Relaxed structures: Fm-3m TaC(100) on I4/mmm MoSi2(001)

1 cell of TaC(100) on 1 of MoSi2(001), with [01-1] along [100]; the film is strained by +1.5% and +1.5% in the plane and −0.2% along its normal. The learned potential PET-MAD placed the film on the substrate, for up to three pairs of terminations. DFT then relaxed up to 6 Å on each side of the interface, with the rest of the substrate held and the rest of the film rigid, and the same atoms of each slab alone.

The interface (6 C, 3 Mo, 6 Si and 6 Ta atoms), relaxed in r2SCAN+rVV10:
21
Lattice="3.1979 0 0 0 3.1979 0 0 0 38.4" pbc="T T F"
Si 1.601 1.596 7.588
Mo 0 3.196 8.828
Si 1.599 1.598 10.084
Si 0 0 11.388
Mo 1.599 1.599 12.659
Si 0 0 13.966
Si 1.599 1.599 15.275
Mo 0 0 16.578
Si 1.599 1.599 17.799
C 1.598 1.598 19.683
Ta 3.197 3.197 19.83
Ta 1.599 1.598 21.933
C 0 3.197 21.934
Ta 0.001 0 24.115
C 1.6 1.598 24.151
Ta 1.599 1.598 26.351
C 0 3.197 26.351
Ta 0.001 3.196 28.517
C 1.6 1.598 28.59
Ta 1.603 1.601 30.64
C 0.004 0 30.852

The strained slab of Fm-3m TaC(100) alone (6 C and 6 Ta atoms), relaxed in r2SCAN+rVV10:
12
Lattice="3.1979 0 0 0 3.1979 0 0 0 25.6" pbc="T T F"
C 1.593 1.589 7.212
Ta 3.192 3.188 7.41
Ta 1.593 1.59 9.535
C 3.192 3.189 9.462
C 1.593 1.587 11.716
Ta 3.192 3.186 11.654
Ta 1.593 1.589 13.905
C 3.192 3.188 13.905
C 1.594 1.589 16.144
Ta 3.193 3.187 16.071
Ta 1.597 1.592 18.194
C 3.196 3.189 18.406
